Relaxed surfaces of VSi7Ru8 (Pm-3m)

Miller indices refer to the conventional cell with roughly a = 5.8 Å. A slab's termination, or an adsorbate's site, needn't be the most stable one. Unless it was free, the lattice is the bulk crystal's, which may come from another functional.

A (110) slab (32 Ru, 28 Si and 4 V atoms, net moment 1 μB), relaxed in r2SCAN with the first 32 atoms held:
64
Lattice="5.8436 0 0 0 8.2641 0 0 0 29.0461" pbc="T T F"
Si 2.922 2.038 5.957
Si 0 2.09 6.046
Si 0 6.174 6.046
Si 2.922 6.226 5.957
Ru 1.508 4.132 6.142
Ru 4.336 4.132 6.142
Ru 1.457 0 6.158
Ru 4.387 0 6.158
Si 2.922 0 8.042
V 0 4.132 8.027
Si 0 0 8.071
Si 2.922 4.132 8.107
Ru 1.478 2.049 8.181
Ru 4.366 2.049 8.181
Ru 1.478 6.215 8.181
Ru 4.366 6.215 8.181
Ru 1.478 0 10.162
Ru 4.366 0 10.162
Si 0 2.066 10.186
Si 2.922 2.066 10.186
Ru 1.478 4.132 10.21
Ru 4.366 4.132 10.21
Si 0 6.198 10.186
Si 2.922 6.198 10.186
V 0 0 12.252
Si 2.922 0 12.252
Ru 1.478 2.09 12.252
Ru 4.366 2.09 12.252
Si 0 4.132 12.252
Si 2.922 4.132 12.252
Ru 1.478 6.174 12.252
Ru 4.366 6.174 12.252
Ru 1.471 0 14.313
Ru 4.372 0 14.313
Si 0 2.071 14.327
Si 2.922 2.067 14.331
Ru 1.472 4.132 14.286
Ru 4.371 4.132 14.286
Si 0 6.193 14.327
Si 2.922 6.197 14.331
Ru 1.473 2.041 16.348
Ru 4.371 2.041 16.348
Ru 1.473 6.223 16.348
Ru 4.371 6.223 16.348
Si 0 0 16.409
Si 2.922 0 16.39
V 0 4.132 16.423
Si 2.922 4.132 16.364
Ru 1.47 0 18.38
Ru 4.374 0 18.38
Ru 1.487 4.132 18.364
Ru 4.356 4.132 18.364
Si 0 2.074 18.512
Si 2.922 2.07 18.484
Si 0 6.19 18.512
Si 2.922 6.194 18.484
Ru 1.489 2.117 20.391
Ru 4.355 2.117 20.391
Ru 1.489 6.147 20.391
Ru 4.355 6.147 20.391
Si 0 4.132 20.527
V 0 0 20.56
Si 2.922 0 20.624
Si 2.922 4.132 20.692

A (110) slab with C added as an adsorbate (1 C, 64 Ru, 56 Si and 8 V atoms, net moment 1.4 μB), relaxed in r2SCAN with the first 64 atoms held:
129
Lattice="5.8436 8.2641 0 -5.8436 8.2641 0 0 0 29.0461" pbc="T T F"
Si 0 2.09 6.046
Si -2.922 6.226 5.957
Si 0 6.174 6.046
Si 2.922 6.226 5.957
Si -2.922 10.302 5.957
Si 2.922 10.302 5.957
Si 0 10.354 6.046
Si 0 14.438 6.046
Ru -1.508 4.132 6.142
Ru 1.508 4.132 6.142
Ru -1.508 12.396 6.142
Ru 1.508 12.396 6.142
Ru -4.387 8.264 6.158
Ru -1.457 8.264 6.158
Ru 1.457 8.264 6.158
Ru 4.387 8.264 6.158
V 0 4.132 8.027
Si -2.922 8.264 8.042
Si 2.922 8.264 8.042
V 0 12.396 8.027
Si 0 0 8.071
Si -2.922 4.132 8.107
Si 2.922 4.132 8.107
Si 0 8.264 8.071
Ru -4.366 6.215 8.181
Ru -1.478 6.215 8.181
Ru 1.478 6.215 8.181
Ru 4.366 6.215 8.181
Ru -4.366 10.313 8.181
Ru -1.478 10.313 8.181
Ru 1.478 10.313 8.181
Ru 4.366 10.313 8.181
Si 0 2.066 10.186
Ru -1.478 4.132 10.21
Ru 1.478 4.132 10.21
Si -2.922 6.198 10.186
Si 0 6.198 10.186
Si 2.922 6.198 10.186
Ru -4.366 8.264 10.162
Ru -1.478 8.264 10.162
Ru 1.478 8.264 10.162
Ru 4.366 8.264 10.162
Si -2.922 10.33 10.186
Si 0 10.33 10.186
Si 2.922 10.33 10.186
Ru -1.478 12.396 10.21
Ru 1.478 12.396 10.21
Si 0 14.462 10.186
V 0 0 12.252
Ru -1.478 2.09 12.252
Ru 1.478 2.09 12.252
Si -2.922 4.132 12.252
Si 0 4.132 12.252
Si 2.922 4.132 12.252
Ru -4.366 6.174 12.252
Ru -1.478 6.174 12.252
Ru 1.478 6.174 12.252
Ru 4.366 6.174 12.252
Si -2.922 8.264 12.252
V 0 8.264 12.252
Si 2.922 8.264 12.252
Ru -1.478 10.354 12.252
Ru 1.478 10.354 12.252
Si 0 12.396 12.252
Si 0.005 2.066 14.33
Ru -1.468 4.131 14.29
Ru 1.476 4.125 14.283
Si -2.921 6.202 14.334
Si -0.002 6.192 14.326
Si 2.925 6.196 14.327
Ru -4.373 8.264 14.316
Ru -1.474 8.264 14.312
Ru 1.467 8.264 14.314
Ru 4.367 8.264 14.301
Si -2.921 10.326 14.334
Si -0.002 10.337 14.326
Si 2.925 10.332 14.327
Ru -1.468 12.397 14.29
Ru 1.476 12.403 14.283
Si 0.005 14.462 14.33
Ru 1.477 6.207 16.338
Ru 4.378 6.246 16.346
Ru 1.477 10.321 16.338
Ru 4.378 10.282 16.346
Si 0.001 0 16.431
Si -2.919 4.135 16.359
V -0.002 4.126 16.424
Ru -4.365 6.23 16.355
Ru -1.468 6.235 16.351
Si -2.938 8.264 16.436
Si -0.006 8.264 16.407
Si 2.908 8.264 16.366
Ru -4.365 10.298 16.355
Ru -1.468 10.293 16.351
Si -2.919 12.393 16.359
V -0.002 12.402 16.424
Ru -1.484 4.121 18.337
Ru 1.458 8.264 18.338
Ru -1.484 12.407 18.337
Ru 1.495 4.115 18.368
Ru -4.42 8.264 18.419
Ru -1.479 8.264 18.397
Ru 4.336 8.264 18.4
Ru 1.495 12.414 18.368
Si -0.018 2.083 18.519
Si -2.9 6.195 18.503
Si 0.005 6.187 18.508
Si 2.91 6.191 18.457
Si -2.9 10.334 18.503
Si 0.005 10.341 18.508
Si 2.91 10.337 18.457
Si -0.018 14.445 18.519
Ru -1.461 6.068 20.395
Ru 1.5 6.149 20.377
Ru 4.311 6.126 20.397
Ru -4.365 6.179 20.385
Ru -4.365 10.349 20.385
Ru 1.5 10.379 20.377
Ru 4.311 10.402 20.397
Ru -1.461 10.461 20.395
Si 0.078 4.088 20.543
Si 0.078 12.44 20.543
V 0.14 8.264 20.631
Si 2.864 8.264 20.649
V 5.561 8.264 20.59
Si 2.799 4.096 20.724
Si 2.799 12.432 20.724
C -4.261 8.264 20.789
Si -2.406 8.264 20.83

A (110) slab with O added as an adsorbate (1 O, 64 Ru, 56 Si and 8 V atoms, net moment 1 μB), relaxed in r2SCAN with the first 64 atoms held:
129
Lattice="5.8436 8.2641 0 -5.8436 8.2641 0 0 0 29.0461" pbc="T T F"
Si 0 2.09 6.046
Si -2.922 6.226 5.957
Si 0 6.174 6.046
Si 2.922 6.226 5.957
Si -2.922 10.302 5.957
Si 2.922 10.302 5.957
Si 0 10.354 6.046
Si 0 14.438 6.046
Ru -1.508 4.132 6.142
Ru 1.508 4.132 6.142
Ru -1.508 12.396 6.142
Ru 1.508 12.396 6.142
Ru -4.387 8.264 6.158
Ru -1.457 8.264 6.158
Ru 1.457 8.264 6.158
Ru 4.387 8.264 6.158
V 0 4.132 8.027
Si -2.922 8.264 8.042
Si 2.922 8.264 8.042
V 0 12.396 8.027
Si 0 0 8.071
Si -2.922 4.132 8.107
Si 2.922 4.132 8.107
Si 0 8.264 8.071
Ru -4.366 6.215 8.181
Ru -1.478 6.215 8.181
Ru 1.478 6.215 8.181
Ru 4.366 6.215 8.181
Ru -4.366 10.313 8.181
Ru -1.478 10.313 8.181
Ru 1.478 10.313 8.181
Ru 4.366 10.313 8.181
Si 0 2.066 10.186
Ru -1.478 4.132 10.21
Ru 1.478 4.132 10.21
Si -2.922 6.198 10.186
Si 0 6.198 10.186
Si 2.922 6.198 10.186
Ru -4.366 8.264 10.162
Ru -1.478 8.264 10.162
Ru 1.478 8.264 10.162
Ru 4.366 8.264 10.162
Si -2.922 10.33 10.186
Si 0 10.33 10.186
Si 2.922 10.33 10.186
Ru -1.478 12.396 10.21
Ru 1.478 12.396 10.21
Si 0 14.462 10.186
V 0 0 12.252
Ru -1.478 2.09 12.252
Ru 1.478 2.09 12.252
Si -2.922 4.132 12.252
Si 0 4.132 12.252
Si 2.922 4.132 12.252
Ru -4.366 6.174 12.252
Ru -1.478 6.174 12.252
Ru 1.478 6.174 12.252
Ru 4.366 6.174 12.252
Si -2.922 8.264 12.252
V 0 8.264 12.252
Si 2.922 8.264 12.252
Ru -1.478 10.354 12.252
Ru 1.478 10.354 12.252
Si 0 12.396 12.252
Si 0 2.073 14.327
Ru -1.472 4.136 14.283
Ru 1.472 4.136 14.283
Si -2.922 6.198 14.33
Si 0 6.193 14.331
Si 2.922 6.198 14.33
Ru -4.372 8.264 14.313
Ru -1.472 8.264 14.315
Ru 1.472 8.264 14.315
Ru 4.372 8.264 14.313
Si -2.922 10.33 14.33
Si 0 10.335 14.331
Si 2.922 10.33 14.33
Ru -1.472 12.392 14.283
Ru 1.472 12.392 14.283
Si 0 14.455 14.327
Ru -4.371 6.215 16.34
Ru 4.371 6.215 16.34
Ru -4.371 10.313 16.34
Ru 4.371 10.313 16.34
Si 0 0 16.408
Si -2.922 4.132 16.362
V 0 4.131 16.425
Si 2.922 4.132 16.362
Ru -1.473 6.226 16.351
Ru 1.473 6.226 16.351
Si -2.933 8.264 16.408
Si 0 8.264 16.399
Si 2.933 8.264 16.408
Ru -1.473 10.303 16.351
Ru 1.473 10.303 16.351
V 0 12.397 16.425
Ru -1.487 4.127 18.366
Ru 1.487 4.127 18.366
Ru -4.363 8.264 18.354
Ru -1.458 8.264 18.387
Ru 1.458 8.264 18.387
Ru 4.363 8.264 18.354
Ru -1.487 12.401 18.366
Ru 1.487 12.401 18.366
Si 0 2.042 18.515
Si -2.931 6.198 18.484
Si 0 6.191 18.503
Si 2.931 6.198 18.484
Si -2.931 10.331 18.484
Si 0 10.337 18.503
Si 2.931 10.331 18.484
Si 0 14.486 18.515
Ru -1.484 2.11 20.388
Ru 1.484 2.11 20.388
Ru -1.487 6.141 20.387
Ru 1.487 6.141 20.387
Ru -1.487 10.387 20.387
Ru 1.487 10.387 20.387
Ru -1.484 14.418 20.388
Ru 1.484 14.418 20.388
Si 0 4.138 20.506
Si 0 12.39 20.506
Si -2.899 8.264 20.569
V 0 8.264 20.56
Si 2.899 8.264 20.569
Si -2.922 4.132 20.7
Si 2.922 4.132 20.7
V 0 0 20.954
O 0 0 22.538

A (110) slab with O added as an adsorbate (1 O, 64 Ru, 56 Si and 8 V atoms, net moment 1.4 μB), relaxed in r2SCAN with the first 64 atoms held:
129
Lattice="5.8436 8.2641 0 -5.8436 8.2641 0 0 0 29.0461" pbc="T T F"
Si 0 2.09 6.046
Si -2.922 6.226 5.957
Si 0 6.174 6.046
Si 2.922 6.226 5.957
Si -2.922 10.302 5.957
Si 2.922 10.302 5.957
Si 0 10.354 6.046
Si 0 14.438 6.046
Ru -1.508 4.132 6.142
Ru 1.508 4.132 6.142
Ru -1.508 12.396 6.142
Ru 1.508 12.396 6.142
Ru -4.387 8.264 6.158
Ru -1.457 8.264 6.158
Ru 1.457 8.264 6.158
Ru 4.387 8.264 6.158
V 0 4.132 8.027
Si -2.922 8.264 8.042
Si 2.922 8.264 8.042
V 0 12.396 8.027
Si 0 0 8.071
Si -2.922 4.132 8.107
Si 2.922 4.132 8.107
Si 0 8.264 8.071
Ru -4.366 6.215 8.181
Ru -1.478 6.215 8.181
Ru 1.478 6.215 8.181
Ru 4.366 6.215 8.181
Ru -4.366 10.313 8.181
Ru -1.478 10.313 8.181
Ru 1.478 10.313 8.181
Ru 4.366 10.313 8.181
Si 0 2.066 10.186
Ru -1.478 4.132 10.21
Ru 1.478 4.132 10.21
Si -2.922 6.198 10.186
Si 0 6.198 10.186
Si 2.922 6.198 10.186
Ru -4.366 8.264 10.162
Ru -1.478 8.264 10.162
Ru 1.478 8.264 10.162
Ru 4.366 8.264 10.162
Si -2.922 10.33 10.186
Si 0 10.33 10.186
Si 2.922 10.33 10.186
Ru -1.478 12.396 10.21
Ru 1.478 12.396 10.21
Si 0 14.462 10.186
V 0 0 12.252
Ru -1.478 2.09 12.252
Ru 1.478 2.09 12.252
Si -2.922 4.132 12.252
Si 0 4.132 12.252
Si 2.922 4.132 12.252
Ru -4.366 6.174 12.252
Ru -1.478 6.174 12.252
Ru 1.478 6.174 12.252
Ru 4.366 6.174 12.252
Si -2.922 8.264 12.252
V 0 8.264 12.252
Si 2.922 8.264 12.252
Ru -1.478 10.354 12.252
Ru 1.478 10.354 12.252
Si 0 12.396 12.252
Si 0 2.068 14.327
Ru -1.473 4.13 14.289
Ru 1.473 4.13 14.289
Si -2.923 6.196 14.328
Si 0 6.19 14.324
Si 2.923 6.196 14.328
Ru -4.371 8.26 14.315
Ru -1.47 8.256 14.318
Ru 1.47 8.256 14.318
Ru 4.371 8.26 14.315
Si -2.92 10.329 14.324
Si 0 10.334 14.328
Si 2.92 10.329 14.324
Ru -1.472 12.397 14.287
Ru 1.472 12.397 14.287
Si 0 14.456 14.323
Ru -4.372 10.297 16.347
Ru -1.475 10.303 16.343
Ru 1.475 10.303 16.343
Ru 4.372 10.297 16.347
V 0 4.128 16.424
Ru -4.371 6.222 16.354
Ru -1.472 6.212 16.359
Ru 1.472 6.212 16.359
Ru 4.371 6.222 16.354
Si -2.922 8.262 16.393
Si 0 8.264 16.397
Si 2.922 8.262 16.393
Si -2.919 12.39 16.363
V 0 12.393 16.423
Si 2.919 12.39 16.363
Si 0 16.526 16.404
Ru -1.496 4.102 18.372
Ru 1.496 4.102 18.372
Ru -4.382 8.261 18.391
Ru -1.469 8.27 18.378
Ru 1.469 8.27 18.378
Ru 4.382 8.261 18.391
Ru -1.484 12.383 18.372
Ru 1.484 12.383 18.372
Si 0 2.058 18.465
Si -2.925 6.185 18.466
Si 0 6.189 18.506
Si 2.925 6.185 18.466
Si -2.925 10.329 18.504
Si 0 10.331 18.501
Si 2.925 10.329 18.504
Si 0 14.447 18.514
Ru -1.403 2.136 20.409
Ru 1.403 2.136 20.409
Ru -4.343 6.145 20.389
Ru -1.504 6.14 20.377
Ru 1.504 6.14 20.377
Ru 4.343 6.145 20.389
Ru -1.489 10.376 20.395
Ru 1.489 10.376 20.395
Si 0 4.208 20.506
Si 0 12.402 20.511
Si -2.892 8.258 20.569
V 0 8.256 20.576
Si 2.892 8.258 20.569
V 0 16.445 20.617
Si -2.892 4.109 20.721
Si 2.892 4.109 20.721
O 0 1.12 21.841

A (110) slab (64 Ru, 56 Si and 8 V atoms, net moment 2.2 μB), relaxed in r2SCAN with the first 64 atoms held:
128
Lattice="5.8436 8.2641 0 -5.8436 8.2641 0 0 0 29.0461" pbc="T T F"
Si 0 2.09 6.046
Si -2.922 6.226 5.957
Si 0 6.174 6.046
Si 2.922 6.226 5.957
Si -2.922 10.302 5.957
Si 2.922 10.302 5.957
Si 0 10.354 6.046
Si 0 14.438 6.046
Ru -1.508 4.132 6.142
Ru 1.508 4.132 6.142
Ru -1.508 12.396 6.142
Ru 1.508 12.396 6.142
Ru -4.387 8.264 6.158
Ru -1.457 8.264 6.158
Ru 1.457 8.264 6.158
Ru 4.387 8.264 6.158
V 0 4.132 8.027
Si -2.922 8.264 8.042
Si 2.922 8.264 8.042
V 0 12.396 8.027
Si 0 0 8.071
Si -2.922 4.132 8.107
Si 2.922 4.132 8.107
Si 0 8.264 8.071
Ru -4.366 6.215 8.181
Ru -1.478 6.215 8.181
Ru 1.478 6.215 8.181
Ru 4.366 6.215 8.181
Ru -4.366 10.313 8.181
Ru -1.478 10.313 8.181
Ru 1.478 10.313 8.181
Ru 4.366 10.313 8.181
Si 0 2.066 10.186
Ru -1.478 4.132 10.21
Ru 1.478 4.132 10.21
Si -2.922 6.198 10.186
Si 0 6.198 10.186
Si 2.922 6.198 10.186
Ru -4.366 8.264 10.162
Ru -1.478 8.264 10.162
Ru 1.478 8.264 10.162
Ru 4.366 8.264 10.162
Si -2.922 10.33 10.186
Si 0 10.33 10.186
Si 2.922 10.33 10.186
Ru -1.478 12.396 10.21
Ru 1.478 12.396 10.21
Si 0 14.462 10.186
V 0 0 12.252
Ru -1.478 2.09 12.252
Ru 1.478 2.09 12.252
Si -2.922 4.132 12.252
Si 0 4.132 12.252
Si 2.922 4.132 12.252
Ru -4.366 6.174 12.252
Ru -1.478 6.174 12.252
Ru 1.478 6.174 12.252
Ru 4.366 6.174 12.252
Si -2.922 8.264 12.252
V 0 8.264 12.252
Si 2.922 8.264 12.252
Ru -1.478 10.354 12.252
Ru 1.478 10.354 12.252
Si 0 12.396 12.252
Si 0 2.071 14.329
Ru -1.472 4.132 14.284
Ru 1.472 4.132 14.284
Si -2.922 6.197 14.331
Si 0 6.193 14.329
Si 2.922 6.197 14.331
Ru -4.372 8.264 14.313
Ru -1.471 8.264 14.312
Ru 1.471 8.264 14.312
Ru 4.372 8.264 14.313
Si -2.922 10.331 14.331
Si 0 10.336 14.329
Si 2.922 10.331 14.331
Ru -1.472 12.396 14.284
Ru 1.472 12.396 14.284
Si 0 14.457 14.329
Ru -4.371 6.224 16.347
Ru -1.473 6.224 16.347
Ru 1.473 6.224 16.347
Ru 4.371 6.224 16.347
Ru -4.371 10.304 16.347
Ru -1.473 10.304 16.347
Ru 1.473 10.304 16.347
Ru 4.371 10.304 16.347
Si 0 0 16.411
Si -2.922 4.132 16.364
V 0 4.132 16.424
Si 2.922 4.132 16.364
Si -2.922 8.264 16.392
Si 0 8.264 16.411
Si 2.922 8.264 16.392
V 0 12.396 16.424
Ru -1.487 4.132 18.361
Ru 1.487 4.132 18.361
Ru -4.373 8.264 18.38
Ru -1.47 8.264 18.38
Ru 1.47 8.264 18.38
Ru 4.373 8.264 18.38
Ru -1.487 12.396 18.361
Ru 1.487 12.396 18.361
Si 0 2.073 18.514
Si -2.922 6.193 18.485
Si 0 6.191 18.514
Si 2.922 6.193 18.485
Si -2.922 10.335 18.485
Si 0 10.337 18.514
Si 2.922 10.335 18.485
Si 0 14.455 18.514
Ru -1.49 2.12 20.391
Ru 1.49 2.12 20.391
Ru -1.49 6.145 20.391
Ru 1.49 6.145 20.391
Ru -1.49 10.384 20.391
Ru 1.49 10.384 20.391
Ru -1.49 14.409 20.391
Ru 1.49 14.409 20.391
Si 0 4.132 20.525
Si 0 12.397 20.525
V 0 0 20.569
Si -2.922 8.264 20.625
V 0 8.264 20.566
Si 2.922 8.264 20.625
Si -2.922 4.132 20.702
Si 2.922 4.132 20.702
